Relaxed point defects in SbGaSe (Pbam)

Each is one defect in a periodic cell, named by the atoms that it adds and removes. Nearby atoms may have rearranged, and its site needn't be the most stable one. Unless it was free, the lattice is the bulk crystal's, which may come from another functional.

One interstitial Se atom (Ga24Sb24Se25, charge +3, atomic moments summing to 0.6 μB), relaxed in r2SCAN+rVV10:
73
Lattice="-10.3139 0 0 0 0 -11.7852 0 -16.3761 0" pbc="T T T"
Ga -3.226 -12.288 -11.721
Ga -8.484 -12.116 -11.74
Se -9.81 -10.089 -11.708
Sb -4.426 -9.918 -11.734
Sb -9.671 -14.503 -11.643
Se -7.635 -15.752 -10.453
Ga -4.099 -2.28 -10.062
Sb -2.278 -0.389 -10.092
Sb -7.358 -7.731 -9.975
Ga -9.249 -5.924 -9.999
Se -3.308 -4.596 -10.038
Se -8.444 -3.589 -9.976
Ga -6.034 -14.013 -9.829
Sb -2.888 -8.607 -9.751
Se -1.793 -12.754 -9.715
Se -7.023 -11.829 -9.718
Ga -0.999 -10.419 -9.737
Sb -8.621 -0.576 -8.144
Sb -5.786 -6.455 -8
Se -0.427 -6.236 -8.018
Ga -1.891 -4.326 -8.037
Ga -6.937 -4.079 -8.027
Se -5.534 -2.031 -8.044
Sb -1.02 -1.783 -8.009
Se -4.675 -14.433 -7.83
Ga -3.372 -12.274 -7.822
Se -9.792 -10.191 -7.78
Sb -4.521 -9.883 -7.829
Ga -8.475 -12.252 -7.727
Sb -9.901 -14.499 -7.263
Se -8.454 -3.603 -6.082
Sb -7.364 -7.738 -6.04
Ga -9.256 -5.933 -6.035
Se -3.31 -4.597 -6.041
Ga -4.1 -2.283 -6.033
Sb -2.946 -8.584 -5.861
Sb -2.279 -0.387 -5.922
Ga -6.086 -14.081 -5.801
Se -1.916 -12.677 -5.826
Se -6.932 -11.798 -5.817
Ga -1.039 -10.371 -5.845
Sb -7.937 -15.955 -5.482
Sb -5.814 -6.399 -4.081
Se -0.452 -6.218 -4.087
Ga -1.781 -4.17 -4.09
Ga -6.99 -4.017 -4.08
Se -5.595 -1.973 -4.085
Sb -0.612 -1.777 -4.094
Sb -9.869 -14.375 -3.905
Ga -8.475 -12.089 -3.873
Se -9.815 -10.054 -3.906
Se -4.623 -14.366 -3.827
Ga -3.319 -12.266 -3.811
Sb -4.466 -9.872 -3.849
Sb -7.347 -7.723 -2.117
Ga -9.254 -5.929 -2.127
Se -3.277 -4.583 -2.144
Se -8.496 -3.585 -2.132
Ga -4.065 -2.269 -2.129
Sb -2.149 -0.466 -2.111
Sb -8.235 -15.79 -1.977
Ga -6.209 -14.06 -1.922
Se -1.705 -12.716 -1.899
Se -6.984 -11.734 -1.902
Ga -0.976 -10.353 -1.914
Sb -2.889 -8.567 -1.897
Se -0.444 -6.213 -0.16
Ga -1.771 -4.163 -0.19
Ga -6.981 -4.03 -0.188
Se -5.604 -1.99 -0.209
Sb -5.803 -6.406 -0.142
Sb -0.59 -1.771 -0.135
Se -4.613 -14.341 -0.005

One interstitial Se atom (Ga24Sb24Se25, charge -1, atomic moments summing to 0.6 μB), loosely relaxed in r2SCAN+rVV10:
73
Lattice="-10.3139 0 0 0 0 -11.7852 0 -16.3761 0" pbc="T T T"
Ga -3.533 -12.357 -11.773
Sb -4.537 -9.912 -11.758
Ga -8.509 -12.192 -11.732
Se -0.361 -12.563 -10.418
Ga -0.707 -10.264 -9.906
Ga -6.209 -14.152 -9.782
Se -6.902 -11.805 -9.781
Sb -2.867 -8.753 -9.783
Sb -7.472 -7.761 -9.824
Ga -9.368 -5.959 -9.834
Se -3.389 -4.629 -9.835
Se -8.575 -3.637 -9.832
Ga -4.189 -2.305 -9.827
Sb -2.279 -0.504 -9.827
Sb -8.052 -15.992 -9.734
Se -2.71 -13.297 -9.66
Sb -9.693 -14.518 -7.935
Sb -5.903 -6.45 -7.862
Se -0.546 -6.233 -7.86
Ga -1.894 -4.173 -7.873
Ga -7.073 -4.061 -7.861
Se -5.702 -2.017 -7.864
Sb -0.705 -1.797 -7.863
Ga -8.446 -12.176 -7.842
Se -9.706 -10.044 -7.76
Sb -4.527 -9.887 -7.78
Se -4.865 -14.429 -7.663
Ga -3.552 -12.323 -7.628
Sb -8.287 -15.9 -5.872
Se -1.824 -12.725 -5.863
Ga -1.013 -10.402 -5.896
Sb -2.914 -8.596 -5.854
Sb -7.443 -7.743 -5.871
Ga -9.348 -5.943 -5.894
Se -3.383 -4.607 -5.917
Se -8.562 -3.615 -5.898
Ga -4.171 -2.287 -5.921
Sb -2.29 -0.46 -5.93
Ga -6.343 -14.156 -5.753
Se -7.047 -11.812 -5.785
Sb -5.846 -6.398 -3.955
Se -5.67 -2.011 -3.964
Sb -9.802 -14.605 -3.859
Se -4.654 -14.359 -3.926
Ga -3.273 -12.304 -3.854
Ga -8.587 -12.23 -3.875
Se -9.888 -10.145 -3.89
Sb -4.482 -9.93 -3.904
Se -0.551 -6.204 -3.934
Ga -1.918 -4.153 -3.933
Ga -7.053 -4.047 -3.942
Sb -0.769 -1.759 -3.921
Sb -7.995 -16.102 -2.217
Ga -6.263 -14.172 -2.048
Se -7.02 -11.846 -1.982
Sb -7.416 -7.746 -2.029
Ga -9.341 -5.961 -1.974
Se -3.414 -4.596 -1.977
Se -8.555 -3.633 -1.98
Ga -4.201 -2.274 -1.967
Sb -2.328 -0.442 -1.957
Sb -2.968 -8.593 -1.919
Se -1.848 -12.675 -1.831
Ga -1.002 -10.335 -1.848
Se -9.589 -9.769 -0.154
Sb -9.405 -14.876 -0.149
Se -4.847 -14.46 -0.085
Sb -5.907 -6.46 -0.005
Se -0.555 -6.22 -0.019
Ga -1.898 -4.152 -0.018
Ga -7.073 -4.07 -0.005
Se -5.718 -2.013 0
Sb -0.716 -1.761 -0.027

One interstitial Se atom (Ga24Sb24Se25, charge -3, atomic moments summing to 0.6 μB), relaxed in r2SCAN+rVV10:
73
Lattice="-10.3139 0 0 0 0 -11.7852 0 -16.3761 0" pbc="T T T"
Sb -9.734 -14.46 -11.773
Ga -3.119 -12.79 -11.765
Ga -8.28 -12.213 -11.757
Se -9.807 -10.148 -11.77
Sb -0.625 -1.702 -11.783
Se -5.835 -13.097 -11.725
Ga -0.987 -10.39 -9.791
Sb -2.908 -8.616 -9.848
Sb -7.425 -7.783 -9.83
Ga -9.271 -5.922 -9.836
Se -3.333 -4.526 -9.85
Se -8.424 -3.625 -9.839
Ga -4.074 -2.165 -9.846
Sb -2.186 -0.326 -9.825
Sb -8.288 -15.818 -9.733
Se -1.643 -12.738 -9.608
Ga -6.479 -13.952 -9.548
Se -7.333 -11.635 -9.424
Se -4.728 -14.34 -7.855
Ga -3.348 -12.284 -7.877
Sb -4.557 -9.922 -7.948
Sb -5.822 -6.451 -7.903
Se -0.472 -6.256 -7.872
Ga -1.828 -4.187 -7.854
Ga -6.942 -4.047 -7.877
Se -5.598 -1.982 -7.865
Sb -0.577 -1.903 -7.886
Sb -9.837 -14.609 -7.687
Se -9.954 -10.024 -7.704
Ga -8.774 -12.172 -7.612
Sb -8.057 -15.959 -5.887
Ga -6.219 -14.084 -5.857
Se -1.965 -12.655 -5.857
Se -7.076 -11.791 -5.855
Ga -1.229 -10.31 -5.866
Sb -3.136 -8.571 -5.9
Sb -7.363 -7.728 -5.901
Ga -9.274 -5.93 -5.915
Se -3.36 -4.642 -5.912
Se -8.439 -3.619 -5.927
Ga -4.094 -2.289 -5.898
Sb -2.113 -0.591 -5.899
Ga -8.762 -12.223 -4.094
Sb -9.787 -14.686 -4.018
Se -9.929 -10.06 -4.044
Se -0.467 -6.278 -3.955
Ga -1.837 -4.218 -3.957
Sb -0.557 -1.963 -3.957
Se -4.717 -14.331 -3.874
Sb -5.84 -6.421 -3.901
Ga -6.978 -4.025 -3.939
Se -5.605 -1.977 -3.938
Ga -3.361 -12.258 -3.849
Sb -4.556 -9.885 -3.831
Se -7.314 -11.662 -2.286
Ga -6.428 -13.962 -2.133
Se -1.645 -12.712 -2.134
Ga -0.982 -10.375 -1.969
Sb -2.868 -8.565 -1.957
Sb -7.423 -7.777 -1.986
Ga -9.283 -5.927 -1.974
Se -3.333 -4.544 -1.963
Se -8.466 -3.618 -1.983
Ga -4.058 -2.171 -1.965
Sb -2.14 -0.364 -2.025
Sb -8.223 -15.849 -1.949
Se -3.632 -15.293 -0.085
Sb -4.292 -10.076 -0.043
Sb -5.789 -6.589 -0.012
Se -0.49 -6.147 -0.007
Ga -6.894 -4.111 -0.026
Ga -1.829 -4.065 -0.012
Se -5.618 -1.974 -0.016

Ga in place of one Sb atom (Ga25Sb23Se24, charge -2), relaxed in r2SCAN+rVV10:
72
Lattice="-10.3139 0 0 0 0 -11.7852 0 -16.3761 0" pbc="T T T"
Ga -6.119 -14.114 -9.869
Ga -1.055 -10.421 -9.854
Sb -2.929 -8.631 -9.901
Sb -8.051 -15.89 -9.831
Se -1.787 -12.759 -9.841
Se -6.922 -11.787 -9.82
Sb -7.455 -7.816 -9.81
Ga -9.329 -5.971 -9.818
Se -3.371 -4.599 -9.833
Se -8.525 -3.647 -9.831
Ga -4.169 -2.279 -9.831
Sb -2.275 -0.459 -9.823
Sb -9.612 -14.598 -7.862
Se -4.629 -14.375 -7.872
Ga -3.234 -12.318 -7.902
Ga -8.422 -12.214 -7.863
Se -9.801 -10.184 -7.874
Sb -4.407 -9.938 -7.898
Sb -5.864 -6.486 -7.867
Se -0.534 -6.219 -7.853
Ga -1.88 -4.165 -7.862
Ga -7.037 -4.092 -7.869
Se -5.683 -2.021 -7.865
Sb -0.708 -1.772 -7.856
Sb -8.031 -15.899 -5.898
Ga -6.118 -14.107 -5.895
Se -1.779 -12.76 -5.905
Se -6.921 -11.796 -5.886
Ga -0.967 -10.441 -5.901
Sb -2.881 -8.664 -5.894
Sb -7.441 -7.775 -5.904
Ga -9.33 -5.948 -5.899
Se -3.376 -4.596 -5.898
Se -8.514 -3.632 -5.899
Ga -4.178 -2.278 -5.894
Sb -2.282 -0.464 -5.897
Sb -9.616 -14.589 -3.945
Se -4.621 -14.376 -3.922
Ga -3.227 -12.317 -3.909
Ga -8.42 -12.211 -3.928
Se -9.789 -10.174 -3.936
Sb -4.409 -9.939 -3.901
Sb -5.872 -6.498 -3.92
Se -0.526 -6.216 -3.947
Ga -1.872 -4.162 -3.932
Ga -7.039 -4.102 -3.922
Se -5.684 -2.031 -3.926
Sb -0.711 -1.763 -3.925
Sb -8.058 -15.888 -1.968
Se -1.781 -12.753 -1.964
Se -6.922 -11.786 -1.961
Ga -1.043 -10.414 -1.959
Sb -7.458 -7.827 -1.982
Ga -9.327 -5.976 -1.971
Se -3.367 -4.603 -1.97
Se -8.52 -3.651 -1.965
Ga -4.17 -2.285 -1.958
Sb -2.283 -0.459 -1.964
Ga -6.12 -14.115 -1.934
Sb -2.915 -8.631 -1.894
Sb -9.617 -14.571 -0.005
Se -4.61 -14.39 -0.008
Ga -8.42 -12.186 -0.001
Ga -3.47 -12.026 -0.014
Se -9.797 -10.161 -0.004
Ga -4.588 -9.716 -0.018
Sb -5.841 -6.619 -0.004
Se -0.526 -6.224 -0.001
Ga -6.997 -4.164 0
Ga -1.866 -4.165 -0.005
Se -5.688 -2.042 -0.003
Sb -0.705 -1.765 -0.001

Ga in place of one Se atom (Ga25Sb24Se23, charge +1), loosely relaxed in r2SCAN+rVV10:
72
Lattice="-10.3139 0 0 0 0 -11.7852 0 -16.3761 0" pbc="T T T"
Ga -8.39 -12.171 -11.767
Sb -5.835 -6.421 -11.759
Ga -7.037 -4.041 -11.773
Ga -3.071 -12.703 -11.738
Sb -4.307 -10.289 -11.668
Se -10.044 -10.426 -11.565
Ga -1.531 -14.175 -10.29
Sb -7.983 -15.884 -9.753
Ga -6.085 -14.057 -9.808
Se -6.904 -11.73 -9.826
Sb -2.884 -8.676 -9.798
Sb -7.446 -7.713 -9.824
Ga -9.346 -5.899 -9.821
Se -3.361 -4.481 -9.815
Se -8.541 -3.576 -9.827
Ga -4.272 -2.213 -9.823
Sb -2.215 -0.535 -9.833
Ga -1.322 -10.802 -9.479
Sb -9.692 -14.338 -8.097
Ga -3.026 -12.111 -7.97
Se -4.478 -14.221 -7.942
Ga -8.446 -11.996 -7.89
Se -0.545 -6.139 -7.852
Ga -7.059 -4.014 -7.85
Se -9.858 -10.032 -7.792
Sb -4.459 -9.827 -7.764
Sb -5.882 -6.405 -7.846
Ga -1.861 -4.072 -7.843
Se -5.701 -1.928 -7.843
Sb -0.645 -1.692 -7.804
Sb -8.209 -15.779 -6.067
Ga -6.144 -14.058 -6.026
Se -1.717 -12.717 -5.885
Se -6.958 -11.736 -5.913
Sb -7.456 -7.695 -5.88
Ga -9.349 -5.879 -5.88
Se -3.368 -4.509 -5.901
Se -8.534 -3.553 -5.879
Ga -4.166 -2.193 -5.892
Sb -2.276 -0.369 -5.893
Ga -0.952 -10.38 -5.777
Sb -2.872 -8.583 -5.764
Sb -9.685 -14.518 -4.017
Se -4.71 -14.424 -4.023
Ga -3.279 -12.392 -3.98
Ga -8.431 -12.173 -3.941
Sb -4.455 -10.001 -3.885
Sb -5.861 -6.416 -3.918
Se -0.54 -6.145 -3.911
Ga -1.889 -4.089 -3.92
Ga -7.026 -4.019 -3.926
Se -5.697 -1.932 -3.936
Sb -0.72 -1.696 -3.926
Se -9.771 -10.133 -3.803
Sb -8.144 -15.962 -2.128
Se -1.753 -12.926 -2.068
Ga -6.217 -14.155 -2.04
Se -6.936 -11.809 -1.964
Ga -9.329 -5.909 -1.957
Se -3.396 -4.521 -1.964
Se -8.513 -3.591 -1.959
Ga -4.193 -2.201 -1.966
Sb -2.287 -0.401 -1.962
Ga -0.998 -10.598 -1.893
Sb -7.415 -7.715 -1.936
Sb -2.904 -8.803 -1.84
Se -4.757 -14.533 -0.067
Sb -0.66 -1.742 -0.058
Sb -9.432 -14.603 0.001
Se -0.539 -6.165 -0.004
Ga -1.881 -4.111 -0.017
Se -5.728 -1.933 -0.003

Ga in place of one Se atom (Ga25Sb24Se23, charge +3), loosely relaxed in r2SCAN+rVV10:
72
Lattice="-10.3139 0 0 0 0 -11.7852 0 -16.3761 0" pbc="T T T"
Ga -8.328 -12.11 -11.764
Sb -5.856 -6.467 -11.78
Sb -9.489 -14.491 -11.746
Sb -4.282 -10.147 -11.735
Ga -3.055 -12.556 -11.619
Ga -1.508 -14.228 -10.102
Sb -2.201 -0.578 -9.863
Sb -8.009 -15.924 -9.822
Ga -6.097 -14.12 -9.834
Se -6.827 -11.757 -9.824
Ga -0.816 -9.965 -9.811
Sb -2.954 -8.505 -9.845
Sb -7.46 -7.735 -9.828
Ga -9.366 -5.92 -9.828
Se -3.382 -4.451 -9.842
Se -8.524 -3.619 -9.835
Ga -4.32 -2.197 -9.841
Sb -9.621 -14.424 -8.05
Se -4.6 -14.422 -7.859
Ga -8.349 -12.109 -7.913
Sb -5.888 -6.45 -7.856
Se -0.572 -6.163 -7.874
Ga -1.897 -4.088 -7.855
Ga -7.049 -4.045 -7.861
Se -9.759 -10.105 -7.816
Sb -4.444 -9.842 -7.843
Se -5.726 -1.936 -7.848
Sb -0.646 -1.725 -7.812
Ga -3.453 -12.298 -7.631
Sb -8.253 -15.881 -5.98
Ga -6.2 -14.172 -5.886
Se -1.784 -12.797 -5.901
Se -6.911 -11.813 -5.909
Ga -1.002 -10.452 -5.866
Sb -7.455 -7.747 -5.897
Ga -9.372 -5.947 -5.898
Se -3.395 -4.54 -5.914
Se -8.545 -3.632 -5.909
Ga -4.189 -2.22 -5.889
Sb -2.271 -0.423 -5.89
Sb -2.866 -8.613 -5.841
Sb -9.709 -14.519 -3.973
Sb -0.702 -1.774 -3.951
Se -4.681 -14.454 -3.937
Ga -3.284 -12.395 -3.874
Ga -8.422 -12.196 -3.934
Se -9.78 -10.157 -3.935
Sb -4.434 -9.98 -3.907
Sb -5.872 -6.445 -3.94
Se -0.558 -6.212 -3.93
Ga -1.902 -4.15 -3.934
Ga -7.048 -4.054 -3.936
Se -5.734 -1.957 -3.947
Sb -8.194 -15.929 -2.045
Ga -6.188 -14.159 -1.965
Se -6.899 -11.805 -1.971
Ga -0.99 -10.497 -1.996
Sb -7.424 -7.754 -1.974
Ga -9.351 -5.96 -1.968
Se -3.412 -4.539 -1.976
Se -8.532 -3.645 -1.967
Ga -4.2 -2.215 -1.992
Sb -2.262 -0.437 -2.008
Se -1.696 -12.849 -1.944
Sb -2.875 -8.691 -1.92
Sb -0.635 -1.759 -0.09
Se -4.654 -14.474 -0.018
Se -9.76 -10.123 -0.027
Se -0.564 -6.178 -0.006
Ga -7.032 -4.064 -0.004
Ga -1.893 -4.108 -0.042
Se -5.744 -1.938 -0.038

Ga in place of one Se atom (Ga25Sb24Se23, charge -1), loosely relaxed in r2SCAN+rVV10:
72
Lattice="-10.3139 0 0 0 0 -11.7852 0 -16.3761 0" pbc="T T T"
Sb -5.842 -6.544 -11.779
Sb -0.715 -1.718 -11.772
Sb -9.749 -14.317 -11.668
Ga -3.116 -12.512 -11.737
Sb -8.165 -15.78 -9.823
Ga -6.155 -14.083 -9.822
Ga -1.625 -12.88 -9.845
Se -6.889 -11.729 -9.81
Ga -0.79 -10.58 -9.844
Sb -2.773 -8.801 -9.835
Sb -7.448 -7.807 -9.824
Ga -9.33 -5.968 -9.822
Se -3.37 -4.573 -9.825
Se -8.489 -3.663 -9.822
Ga -4.188 -2.257 -9.821
Sb -2.313 -0.42 -9.823
Sb -9.726 -14.371 -7.933
Ga -3.079 -12.585 -7.915
Sb -4.332 -10.176 -7.882
Sb -5.837 -6.54 -7.864
Se -0.533 -6.188 -7.857
Ga -6.993 -4.126 -7.859
Ga -1.877 -4.121 -7.861
Se -5.703 -2.018 -7.856
Sb -0.715 -1.72 -7.869
Se -4.728 -14.465 -7.816
Ga -8.403 -12.066 -7.849
Se -9.719 -10.016 -7.787
Sb -8.249 -15.841 -5.926
Ga -6.232 -14.142 -5.888
Se -6.926 -11.791 -5.856
Ga -0.973 -10.445 -5.894
Sb -2.907 -8.691 -5.94
Sb -7.422 -7.767 -5.866
Ga -9.325 -5.951 -5.896
Se -3.377 -4.561 -5.902
Se -8.506 -3.636 -5.915
Ga -4.186 -2.242 -5.894
Sb -2.284 -0.432 -5.89
Se -1.743 -12.79 -5.809
Sb -9.75 -14.516 -3.934
Se -4.714 -14.421 -3.919
Ga -3.297 -12.355 -3.927
Ga -8.465 -12.181 -3.93
Se -9.779 -10.114 -3.937
Sb -4.449 -9.951 -3.94
Sb -5.842 -6.432 -3.93
Se -0.533 -6.197 -3.934
Ga -7.034 -4.058 -3.928
Ga -1.886 -4.139 -3.931
Se -5.706 -1.976 -3.927
Sb -0.719 -1.754 -3.926
Ga -6.245 -14.143 -1.95
Se -1.751 -12.757 -2.042
Se -6.926 -11.789 -1.999
Ga -0.963 -10.423 -1.977
Sb -2.896 -8.665 -1.953
Sb -7.422 -7.767 -2.001
Ga -9.328 -5.953 -1.967
Se -3.379 -4.563 -1.966
Se -8.511 -3.635 -1.952
Ga -4.185 -2.244 -1.964
Sb -2.283 -0.433 -1.969
Sb -8.293 -15.816 -1.893
Se -9.702 -9.99 -0.085
Se -4.722 -14.445 -0.038
Ga -8.39 -12.042 -0.005
Sb -4.366 -10.112 -0.026
Se -0.533 -6.186 -0.004
Ga -6.995 -4.126 0.001
Ga -1.878 -4.119 0.001
Se -5.701 -2.02 -0.004

Ga in place of one Se atom (Ga25Sb24Se23, charge -3), relaxed in r2SCAN+rVV10:
72
Lattice="-10.3139 0 0 0 0 -11.7852 0 -16.3761 0" pbc="T T T"
Sb -9.535 -14.439 -11.775
Se -4.561 -14.349 -11.783
Ga -3.194 -12.259 -11.784
Ga -8.468 -11.882 -11.776
Sb -4.425 -9.901 -11.783
Ga -9.43 -9.623 -11.775
Sb -6.028 -6.668 -11.764
Ga -0.769 -10.23 -10.013
Sb -8.036 -15.894 -9.859
Sb -7.686 -7.993 -9.879
Ga -6.083 -14.137 -9.809
Se -1.721 -12.613 -9.815
Sb -2.914 -8.631 -9.761
Ga -9.402 -6.023 -9.83
Se -3.393 -4.591 -9.832
Se -8.586 -3.701 -9.83
Ga -4.211 -2.285 -9.827
Sb -2.323 -0.447 -9.833
Se -6.827 -11.84 -9.742
Sb -9.57 -14.606 -7.863
Ga -3.245 -12.305 -7.882
Ga -8.383 -12.213 -7.862
Sb -5.908 -6.469 -7.927
Ga -1.909 -4.155 -7.864
Se -5.73 -2.013 -7.869
Sb -0.743 -1.761 -7.872
Se -4.557 -14.433 -7.84
Se -9.765 -10.195 -7.801
Sb -4.474 -9.942 -7.832
Se -0.577 -6.221 -7.844
Ga -7.06 -4.12 -7.85
Sb -8.026 -15.915 -5.878
Ga -6.072 -14.155 -5.888
Se -1.767 -12.769 -5.892
Se -6.888 -11.847 -5.888
Ga -0.936 -10.462 -5.889
Sb -2.86 -8.665 -5.888
Sb -7.411 -7.75 -5.913
Ga -9.339 -5.978 -5.899
Se -3.403 -4.6 -5.911
Se -8.575 -3.637 -5.899
Ga -4.22 -2.286 -5.901
Sb -2.308 -0.473 -5.898
Se -9.762 -10.17 -3.977
Sb -4.468 -9.962 -3.957
Sb -9.578 -14.578 -3.919
Se -4.554 -14.426 -3.934
Ga -3.218 -12.313 -3.898
Ga -8.373 -12.189 -3.909
Sb -5.91 -6.479 -3.887
Se -0.565 -6.21 -3.95
Ga -1.911 -4.153 -3.943
Ga -7.061 -4.12 -3.944
Se -5.729 -2.02 -3.931
Sb -0.743 -1.756 -3.915
Ga -6.086 -14.128 -1.969
Se -1.696 -12.602 -1.95
Se -6.816 -11.827 -2.019
Sb -2.926 -8.63 -2.017
Sb -7.626 -7.949 -1.952
Ga -9.391 -6.02 -1.964
Se -3.407 -4.596 -1.977
Se -8.574 -3.697 -1.968
Ga -4.215 -2.289 -1.966
Sb -2.329 -0.447 -1.964
Sb -8.048 -15.876 -1.916
Ga -0.762 -10.203 -1.768
Se -0.615 -6.207 -0.012
Ga -7.098 -4.215 -0.001
Ga -1.902 -4.118 -0.013
Se -5.741 -2.119 -0.002
Sb -0.724 -1.723 -0.007

Ga in place of one Se atom (Ga25Sb24Se23, charge +2, atomic moments summing to 0.6 μB), relaxed in r2SCAN+rVV10:
72
Lattice="-10.3139 0 0 0 0 -11.7852 0 -16.3761 0" pbc="T T T"
Se -4.48 -14.191 -11.704
Ga -3.066 -12.073 -11.712
Ga -8.415 -12.019 -11.723
Sb -9.667 -14.353 -11.55
Ga -1.305 -10.624 -10.095
Sb -7.961 -15.886 -9.871
Se -3.368 -4.489 -9.855
Se -8.542 -3.634 -9.853
Ga -6.066 -14.051 -9.815
Se -6.882 -11.722 -9.784
Sb -2.893 -8.541 -9.809
Sb -7.49 -7.771 -9.829
Ga -9.376 -5.946 -9.849
Ga -4.295 -2.232 -9.839
Sb -2.228 -0.563 -9.833
Ga -1.503 -14.224 -9.396
Se -10.012 -10.386 -8.062
Sb -4.313 -10.164 -7.96
Ga -3.06 -12.575 -7.941
Ga -8.381 -12.171 -7.86
Sb -5.861 -6.468 -7.906
Se -0.567 -6.195 -7.889
Ga -7.043 -4.072 -7.891
Ga -1.891 -4.129 -7.859
Se -5.732 -1.966 -7.865
Sb -9.419 -14.61 -7.844
Se -4.668 -14.462 -7.798
Sb -0.661 -1.759 -7.824
Ga -0.993 -10.553 -5.958
Sb -2.873 -8.731 -5.981
Sb -7.447 -7.768 -5.962
Se -6.922 -11.78 -5.874
Ga -9.348 -5.954 -5.944
Se -3.411 -4.562 -5.925
Se -8.532 -3.636 -5.936
Ga -4.194 -2.237 -5.901
Sb -2.273 -0.44 -5.898
Ga -6.154 -14.113 -5.808
Se -1.764 -12.883 -5.833
Sb -8.057 -15.951 -5.748
Se -9.764 -10.124 -4.039
Sb -4.427 -9.947 -3.958
Sb -5.893 -6.477 -3.968
Se -0.551 -6.205 -3.987
Ga -7.048 -4.071 -3.959
Ga -1.898 -4.15 -3.967
Sb -9.641 -14.523 -3.876
Ga -3.274 -12.352 -3.884
Ga -8.416 -12.16 -3.906
Se -5.718 -1.983 -3.94
Sb -0.707 -1.767 -3.946
Se -4.677 -14.39 -3.828
Ga -0.927 -10.373 -2.064
Sb -2.81 -8.536 -2.088
Se -1.701 -12.701 -1.963
Sb -7.494 -7.757 -2.016
Ga -9.385 -5.941 -2.005
Se -3.386 -4.557 -1.992
Se -8.54 -3.63 -1.994
Ga -4.169 -2.238 -2.002
Sb -2.265 -0.422 -2
Se -6.947 -11.725 -1.914
Sb -8.21 -15.787 -1.806
Ga -6.145 -14.043 -1.821
Sb -4.414 -9.719 -0.09
Sb -0.647 -1.721 -0.067
Se -9.839 -10.055 -0.036
Sb -5.931 -6.494 -0.03
Se -0.575 -6.172 -0.029
Ga -7.051 -4.058 -0.026
Ga -1.883 -4.094 -0.047
Se -5.709 -1.97 -0.049

Ga in place of one Se atom (Ga25Sb24Se23, charge -2, atomic moments summing to 0.5 μB), relaxed in r2SCAN+rVV10:
72
Lattice="-10.3139 0 0 0 0 -11.7852 0 -16.3761 0" pbc="T T T"
Sb -9.47 -14.449 -11.778
Se -4.503 -14.321 -11.782
Ga -8.331 -11.952 -11.782
Ga -9.534 -9.838 -11.776
Ga -0.795 -10.154 -9.916
Sb -7.646 -7.923 -9.885
Sb -7.98 -15.882 -9.847
Ga -6.02 -14.129 -9.804
Se -1.663 -12.56 -9.822
Ga -9.437 -6.012 -9.839
Se -3.447 -4.602 -9.836
Se -8.608 -3.7 -9.832
Ga -4.238 -2.287 -9.825
Sb -2.331 -0.463 -9.831
Se -6.771 -11.826 -9.745
Sb -2.939 -8.58 -9.747
Sb -9.544 -14.592 -7.877
Ga -3.187 -12.282 -7.879
Ga -8.351 -12.202 -7.868
Sb -5.967 -6.542 -7.891
Se -0.611 -6.234 -7.859
Ga -1.957 -4.174 -7.867
Ga -7.1 -4.15 -7.86
Se -5.759 -2.058 -7.863
Sb -0.764 -1.787 -7.868
Se -4.501 -14.4 -7.835
Se -9.721 -10.156 -7.796
Sb -4.461 -9.943 -7.823
Sb -8.003 -15.897 -5.885
Ga -6.037 -14.141 -5.889
Se -1.713 -12.736 -5.89
Se -6.864 -11.834 -5.884
Ga -0.911 -10.423 -5.891
Sb -2.85 -8.646 -5.892
Sb -7.508 -7.814 -5.904
Ga -9.395 -5.996 -5.902
Se -3.446 -4.622 -5.904
Se -8.597 -3.673 -5.902
Ga -4.245 -2.302 -5.897
Sb -2.33 -0.49 -5.901
Se -9.728 -10.147 -3.98
Sb -4.457 -9.945 -3.965
Sb -9.549 -14.58 -3.909
Se -4.506 -14.401 -3.943
Ga -3.186 -12.286 -3.907
Ga -8.353 -12.191 -3.907
Sb -5.977 -6.563 -3.892
Se -0.606 -6.227 -3.943
Ga -7.103 -4.162 -3.936
Ga -1.951 -4.166 -3.937
Se -5.76 -2.071 -3.932
Sb -0.762 -1.777 -3.924
Ga -6.025 -14.123 -1.973
Se -1.661 -12.564 -1.957
Se -6.767 -11.816 -2.024
Sb -2.931 -8.584 -2.032
Ga -9.438 -6.012 -1.957
Se -3.447 -4.605 -1.975
Se -8.606 -3.702 -1.968
Ga -4.237 -2.289 -1.97
Sb -2.332 -0.459 -1.969
Sb -7.988 -15.874 -1.93
Ga -0.792 -10.164 -1.851
Sb -7.658 -7.93 -1.896
Ga -3.153 -12.223 0
Sb -4.398 -9.877 -0.004
Sb -6.004 -6.61 -0.001
Se -0.655 -6.22 -0.006
Ga -7.117 -4.181 -0.004
Ga -1.954 -4.136 -0.011
Se -5.762 -2.096 -0.006
Sb -0.75 -1.752 -0.006
